Relaxed surfaces of Nb2Ta3B6 (Amm2)

Miller indices refer to the conventional cell with roughly a = 3.3 Å, b = 3.1 Å, c = 22.7 Å. A slab's termination, or an adsorbate's site, needn't be the most stable one. Unless it was free, the lattice is the bulk crystal's, which may come from another functional.

A (001) slab (6 B, 2 Nb and 3 Ta atoms), relaxed in r2SCAN with the first 3 atoms held:
11
Lattice="3.147 0 0 0 3.2955 0 0 0 24.4329" pbc="T T F"
Ta 0 0 11.784
B 1.574 1.648 12.506
B 0 1.648 13.479
Ta 0 1.648 7.47
B 1.574 0 8.181
B 0 0 9.185
Ta 1.574 1.648 9.945
Nb 1.574 0 14.371
B 0 1.648 15.319
B 1.574 1.648 16.233
Nb 0 0 16.929

A (113) slab (30 B, 10 Nb and 15 Ta atoms), relaxed in r2SCAN with the first 17 atoms held:
55
Lattice="4.5568 0 0 -1.2966 11.8561 0 0 0 24.7198" pbc="T T F"
Ta 1.964 10.349 10.523
B 0.877 6.574 10.576
B -0.315 11.041 10.731
B 0.982 2.77 11.809
Nb 3.26 3.472 12.02
B -0.21 7.26 11.971
B 3.155 11.645 12.101
Ta 2.068 7.959 12.181
Nb 2.173 0.652 12.361
Ta 0.982 5.216 12.544
B -0.105 1.519 12.621
Ta -0.21 9.693 12.703
B 3.26 5.918 12.756
B 2.068 10.385 12.911
B 3.365 2.115 13.989
Nb 1.087 2.816 14.2
B 2.173 6.605 14.15
B 0.804 4.119 7.532
Nb 3.059 4.758 7.668
B -0.376 8.603 7.695
B 4.286 1.07 7.824
Ta 1.884 9.209 7.886
B 4.249 2.796 8.004
Nb 1.986 1.973 8.1
Ta 0.809 6.514 8.246
B 3.099 7.226 8.163
B 1.866 11.666 8.298
Ta -0.401 10.974 8.388
B 3.164 3.431 9.621
B 1.96 7.906 9.811
B 2.068 0.435 9.913
Nb 0.875 4.128 9.85
Ta -0.31 8.605 10.024
Nb 4.337 1.302 10.197
Ta 3.149 5.871 10.334
B 2.07 2.168 10.424
B 0.979 10.997 14.297
Ta -0.099 7.298 14.381
Nb 0.007 0.003 14.528
Ta 3.362 4.568 14.706
B 2.278 0.875 14.82
B 1.095 5.268 14.911
Ta 2.174 9.039 14.866
B -0.112 9.727 15.078
Nb 3.448 2.188 16.35
B 1.181 1.48 16.413
Ta 2.239 6.657 16.486
B -0.054 5.976 16.604
Nb 1.057 11.173 16.622
Ta 1.161 3.968 16.834
B 3.348 10.362 16.751
B 0.062 0.227 16.9
B 3.424 4.59 17.036
Ta -0.01 8.412 17.006
B 2.246 9.025 17.199

A (111) slab (30 B, 10 Nb and 15 Ta atoms), relaxed in r2SCAN with the first 19 atoms held:
55
Lattice="4.5568 0 0 1.0867 11.4108 0 0 0 25.8498" pbc="T T F"
B 4.557 6.181 11.28
Ta 2.278 6.907 11.353
Ta 4.557 8.71 11.534
B 2.278 9.429 11.606
B 1.192 1.743 11.979
Nb 3.47 2.472 12.052
Ta 1.192 4.284 12.234
B 3.47 5.014 12.307
B 1.192 10.284 12.835
Nb 3.47 11.181 12.925
B 0.105 0.67 13.015
B 2.383 5.954 13.545
Ta 4.662 6.68 13.618
Ta 2.383 8.483 13.798
B 4.662 9.202 13.87
B 3.575 1.516 14.244
Nb 1.297 2.245 14.317
Ta 3.575 4.057 14.499
B 1.297 4.787 14.572
B 1.011 2.279 7.527
Nb 3.282 2.948 7.578
Ta 0.996 4.714 7.807
B 3.301 5.399 7.84
B 4.458 1.064 8.243
B 5.579 10.749 8.388
Nb 2.19 0.271 8.498
B 2.205 6.486 8.825
Ta 4.475 7.097 9.116
B 4.457 9.601 9.112
Ta 2.181 8.95 9.294
B 3.374 1.983 9.717
Nb 1.09 2.721 9.817
Ta 3.364 4.497 9.999
B 1.083 5.239 10.066
B 3.369 10.5 10.558
B 2.282 0.891 10.737
Nb 5.633 11.408 10.68
B 3.573 10.064 15.112
Nb 1.307 10.955 15.174
B 2.487 0.457 15.303
B 4.769 5.731 15.788
Ta 2.49 6.465 15.846
Ta 4.767 8.239 16.031
B 2.484 8.962 16.113
Nb 3.674 2.003 16.575
B 1.395 1.335 16.738
Ta 1.38 3.868 16.732
B 3.649 4.505 17.007
Nb 3.661 10.665 17.356
B 0.28 0.192 17.469
B 1.391 9.887 17.643
B 2.557 5.584 18.011
Ta 4.86 6.245 18.053
Ta 2.58 8.003 18.228
B 4.851 8.65 18.342

A (110) slab (54 B, 18 Nb and 27 Ta atoms), relaxed in r2SCAN:
99
Lattice="4.5568 0 0 0 22.7079 0 0 0 24.0039" pbc="T T F"
B 3.382 1.982 7.51
Nb 1.093 2.645 7.499
B 1.124 5.093 7.511
B 3.381 10.493 7.537
B 3.376 12.183 7.531
B 1.119 17.642 7.517
Ta 3.373 18.296 7.544
Ta 1.082 20.059 7.547
B 3.372 20.707 7.492
Ta 3.376 4.421 7.554
Nb 1.086 11.337 7.63
B 2.294 13.298 8.348
B 2.284 0.892 8.406
B 0.032 6.275 8.384
B 2.295 9.38 8.353
B 0.03 16.467 8.407
B 2.283 21.817 8.389
Ta 2.297 6.908 8.616
Ta 0.017 8.774 8.624
Nb 0.015 13.93 8.597
Ta 2.294 15.806 8.617
Nb 0.013 22.701 8.591
B 1.203 1.863 9.706
Nb 3.472 2.615 9.748
B 1.191 10.452 9.742
B 1.191 12.259 9.729
B 3.471 17.558 9.748
B 1.202 20.84 9.723
Ta 1.197 4.413 9.756
B 3.469 5.16 9.751
Nb 3.448 11.353 9.775
Ta 1.199 18.3 9.764
Ta 3.473 20.095 9.754
Nb 2.369 0 10.83
B 0.103 0.895 10.84
Nb 2.382 13.952 10.846
B 0.103 21.816 10.842
B 2.386 6.205 10.857
Ta 0.1 6.937 10.854
Ta 2.382 8.756 10.852
B 0.104 9.474 10.861
B 0.104 13.23 10.853
Ta 0.1 15.773 10.851
B 2.388 16.513 10.857
B 3.575 1.846 12.002
Nb 1.297 2.586 12.002
Ta 3.575 4.41 12.002
B 1.297 5.167 12.002
B 3.575 10.443 12.002
Nb 1.297 11.358 12.002
B 3.575 12.27 12.002
B 1.297 17.546 12.002
Ta 3.575 18.305 12.002
Ta 1.297 20.125 12.002
B 3.575 20.86 12.002
B 0.207 6.205 13.147
Ta 2.494 6.937 13.15
B 2.49 9.474 13.143
B 0.205 16.513 13.147
Nb 0.225 0 13.174
B 2.49 0.895 13.164
Ta 0.211 8.756 13.151
B 2.49 13.23 13.151
Nb 0.211 13.952 13.158
Ta 2.493 15.773 13.153
B 2.491 21.816 13.162
Ta 1.397 4.413 14.248
Nb 3.703 11.353 14.229
Ta 1.395 18.3 14.239
Ta 3.677 20.095 14.25
B 1.391 1.863 14.298
Nb 3.678 2.615 14.256
B 3.681 5.16 14.253
B 1.402 10.452 14.262
B 1.403 12.259 14.275
B 3.679 17.558 14.256
B 1.392 20.84 14.281
Ta 0.296 6.908 15.388
Ta 2.576 8.774 15.38
Nb 2.578 13.93 15.407
Ta 0.299 15.806 15.387
Nb 2.581 22.701 15.413
B 0.309 0.892 15.598
B 2.561 6.275 15.62
B 2.563 16.467 15.597
B 0.31 21.817 15.615
B 0.299 9.38 15.651
B 0.3 13.298 15.656
Nb 1.507 11.337 16.374
B 3.768 1.982 16.494
Nb 1.5 2.645 16.505
Ta 3.774 4.421 16.45
B 1.47 5.093 16.493
B 3.769 10.493 16.467
B 3.774 12.183 16.473
B 1.474 17.642 16.486
Ta 3.777 18.296 16.459
Ta 1.511 20.059 16.457
B 3.778 20.707 16.512

A (115) slab (30 B, 10 Nb and 15 Ta atoms), relaxed in r2SCAN with the first 21 atoms held:
55
Lattice="4.5568 0 0 0.8768 12.6999 0 0 0 24.7293" pbc="T T F"
B 3.155 4.218 10.59
Ta 4.137 11.905 10.623
Nb 4.347 2.037 10.77
Nb 0.877 4.873 10.918
B 1.859 12.551 10.947
B 2.068 2.846 11.175
B 1.964 8.613 11.52
Ta 3.155 6.501 11.734
Ta 4.242 9.265 11.846
B 0.877 7.156 12.062
B 4.452 0.211 12.4
B 0.982 3.198 12.624
Ta 1.964 10.885 12.658
Nb 2.173 1.017 12.804
Nb 3.26 3.853 12.953
B 4.242 11.531 12.982
B 4.452 1.826 13.21
B 4.347 7.593 13.554
Ta 0.982 5.481 13.769
Ta 2.068 8.246 13.881
B 3.26 6.137 14.097
B 1.759 10.706 7.569
Ta 2.951 8.641 7.77
Ta 4.042 11.259 7.867
B 0.7 9.315 7.995
B 4.276 2.2 8.398
Ta 0.888 0.206 8.635
B 0.808 5.203 8.643
B 3.151 0.892 8.672
Nb 1.977 3.04 8.833
B 4.241 3.861 8.875
Nb 3.061 5.873 8.898
B 4.163 9.64 9.522
Ta 0.779 7.507 9.594
Ta 1.882 10.299 9.869
B 3.065 8.179 10.008
B 2.075 1.229 10.361
B 3.153 11.878 14.435
B 3.348 2.178 14.694
Ta 4.348 9.856 14.667
Nb 0.879 12.676 14.812
B 2.058 10.497 14.992
Nb 1.057 2.84 15.078
B 2.265 0.789 15.242
Ta 3.32 4.499 15.762
B 2.126 6.561 15.862
Ta 4.417 7.244 15.872
B 1.015 5.171 16.058
B 1.178 1.038 16.701
Ta 2.16 8.881 16.669
B 0.967 10.831 16.741
Nb 3.25 11.632 16.743
Nb 3.48 1.759 16.952
B 4.421 9.438 16.962
B 0.943 12.497 17.196

A (108) slab (30 B, 10 Nb and 15 Ta atoms), relaxed in r2SCAN with the first 15 atoms held:
55
Lattice="3.147 0 0 -1.5735 17.3977 0 0 0 24.3051" pbc="T T F"
B 1.574 0.859 10.403
B 0 11.746 10.387
B 0 4.047 11.751
B 0 10.567 11.756
B 1.574 14.878 11.801
Ta 0 1.631 12.031
Nb 0 8.211 11.966
Nb 1.574 12.406 12.146
Ta 1.574 5.774 12.271
Ta 0 16.598 12.328
B 1.574 9.937 12.487
B 0 14.243 12.538
B 1.574 3.356 12.554
B 0 6.544 13.902
B 0 13.064 13.907
B 0 5.662 7.529
B 1.574 9.889 7.612
B 1.573 16.465 7.584
Nb 0 3.296 7.713
Ta 1.573 14.07 7.807
B 1.574 5.027 7.938
Nb 1.574 7.455 7.931
Ta 1.573 0.796 7.992
B 0 9.244 7.956
Ta 0 11.6 8.046
B -0.001 15.8 8.018
B 0 1.555 9.6
B 0 8.092 9.594
B 1.574 12.381 9.638
Nb 0 5.745 9.835
Ta 1.573 16.549 9.903
Nb 1.573 9.913 10.026
Ta 1.574 3.284 10.098
Ta 0 14.108 10.159
B 1.573 7.459 10.311
B 1.574 17.357 13.975
Nb 0 10.7 14.135
Ta 0 4.12 14.195
Nb 1.574 14.898 14.273
Ta 1.574 8.251 14.394
Ta 1.574 1.664 14.458
B 1.573 5.846 14.702
B 1.573 12.434 14.654
B 0 16.719 14.697
Ta 0 6.595 16.316
B 0 9.002 16.283
Nb 0 13.222 16.257
B 0 15.582 16.343
B 0 2.395 16.357
Nb 1.574 17.364 16.358
Ta 1.574 10.724 16.482
Ta 1.574 4.117 16.562
B 1.573 8.333 16.711
B 1.573 14.943 16.688
B 1.574 1.759 16.772
